Relaxed structures from a DFT study of Au on N's site in free-standing monolayer h-BN

They can include metastable forms and reference structures, such as a clean host or a free molecule. Learned potentials proposed many of the starting structures, and made any amorphous part.

A slab (AuB81N80, charge -1, net moment 1 μB), relaxed in rev-vdW-DF2:
162
Lattice="22.5838 0 0 -11.2919 19.5581 0 0 0 16" pbc="T T F"
N -2.467 5.725 6.831
N 17.592 5.767 6.831
B -3.723 6.467 6.815
B 16.338 6.5 6.837
N -3.744 7.933 6.797
N 16.326 7.955 6.806
B -4.998 8.671 6.792
B -2.495 8.664 6.822
B 15.071 8.69 6.821
N -5.013 10.13 6.783
N -2.507 10.123 6.825
N 15.061 10.144 6.802
B -6.268 10.868 6.786
B -3.76 10.856 6.804
B 13.806 10.88 6.826
N -6.28 12.325 6.784
N -3.77 12.311 6.814
N 13.798 12.334 6.814
B -5.025 13.047 6.802
B -7.536 13.067 6.796
N -7.549 14.522 6.799
N -5.033 14.499 6.819
N 12.535 14.524 6.844
B -6.291 15.238 6.817
B -8.807 15.273 6.821
N -8.823 16.731 6.832
N -6.296 16.687 6.85
B -0.129 0.23 6.908
B -1.12 1.946 6.904
N -1.166 3.484 6.864
N 16.331 3.608 6.944
N 18.857 3.583 6.894
B -2.429 4.243 6.856
B 15.079 4.335 6.933
B 17.605 4.314 6.886
N 12.56 5.796 6.943
N 15.074 5.786 6.88
B -1.23 6.472 6.876
B 13.82 6.516 6.894
N -1.243 7.936 6.86
N 11.303 7.975 6.944
N 13.814 7.969 6.862
B 0.003 8.668 6.924
B 12.559 8.7 6.891
N -0.002 10.125 6.921
N 12.553 10.152 6.87
B -1.256 10.851 6.876
B 11.298 10.883 6.91
N -1.262 12.304 6.891
N 11.293 12.334 6.901
B -2.517 13.034 6.861
B 12.543 13.072 6.852
N -2.521 14.486 6.885
B -3.778 15.218 6.866
B -1.267 15.209 6.942
B 11.284 15.263 6.904
N -3.779 16.667 6.903
N 11.276 16.712 6.907
B -7.557 17.43 6.87
B -5.038 17.4 6.907
B -10.087 17.505 6.861
N -10.113 18.979 6.864
B 4.996 0.016 7.025
B 7.515 0.006 7.007
B 10.028 0 7.016
N 12.547 1.447 7.03
N 15.058 1.442 7.044
N 20.089 1.405 7.046
N 10.037 1.45 7.03
B 18.856 2.139 7.015
B 11.295 2.173 7.024
B 13.809 2.168 7.017
B 16.327 2.159 7.019
N 11.301 3.623 7.01
N 13.814 3.618 6.974
B 10.046 4.349 7.031
B 12.56 4.345 6.976
N 0.017 5.751 6.976
N 10.049 5.8 7.018
B 1.258 6.491 7.041
B 11.305 6.523 6.968
N 1.258 7.949 6.996
N 8.793 7.976 7.03
B 2.508 8.678 7.033
B 10.047 8.702 6.979
N 2.506 10.131 7.018
N 7.534 10.148 7.04
N 10.045 10.153 6.963
B 1.249 10.852 6.976
B 3.76 10.858 7.047
B 8.788 10.878 7.003
N 1.246 12.304 6.987
N 8.786 12.327 7.005
B -0.009 13.029 6.95
B 2.5 13.03 7.033
B 7.527 13.048 7.048
B 10.039 13.064 6.959
N -0.013 14.48 6.972
N 10.035 14.513 6.968
B 1.242 15.204 7.025
B 8.778 15.233 7.042
N -1.268 16.658 6.969
N 1.24 16.654 7.042
B -2.524 17.387 6.954
B -0.013 17.381 7.014
B 10.025 17.433 7.027
N -5.034 18.846 6.975
N -2.52 18.836 6.99
N -0.01 18.831 7.026
N -7.558 18.871 6.966
B 1.247 19.555 7.045
B 2.466 0.051 7.062
N 17.572 1.433 7.063
N 5.016 1.461 7.119
N 7.527 1.454 7.054
B 6.269 2.179 7.111
B 8.782 2.176 7.051
N 8.79 3.626 7.065
B 0.023 4.283 7.067
B 7.534 4.35 7.107
N 2.518 5.787 7.134
N 7.539 5.801 7.1
B 3.767 6.513 7.128
B 6.28 6.523 7.119
B 8.793 6.525 7.05
N 3.768 7.964 7.08
N 6.281 7.973 7.087
B 5.021 8.691 7.079
B 7.535 8.699 7.053
N 5.02 10.14 7.063
B 6.274 10.868 7.057
N 3.756 12.307 7.053
N 6.272 12.316 7.063
B 5.012 13.034 7.072
N 2.496 14.478 7.052
N 5.006 14.48 7.093
N 7.523 14.493 7.07
B 3.751 15.204 7.087
B 6.263 15.208 7.103
N 6.254 16.649 7.132
N 3.747 16.651 7.105
N 8.772 16.675 7.079
B 2.496 17.378 7.078
B 5.004 17.377 7.127
B 7.51 17.378 7.126
N 2.496 18.827 7.075
N 4.998 18.823 7.122
N 7.492 18.813 7.143
N 10.007 18.869 7.053
B 6.258 19.546 7.118
B 8.743 19.535 7.107
B 3.755 19.551 7.085
N 6.282 3.628 7.153
B 5.025 4.349 7.209
N 5.029 5.8 7.164
B 3.76 2.18 7.257
N 3.778 3.63 7.296
B 2.514 4.338 7.264
N 2.511 1.465 7.352
N 1.27 3.614 7.357
B 1.306 2.201 7.725
Au 0.056 1.476 9.217
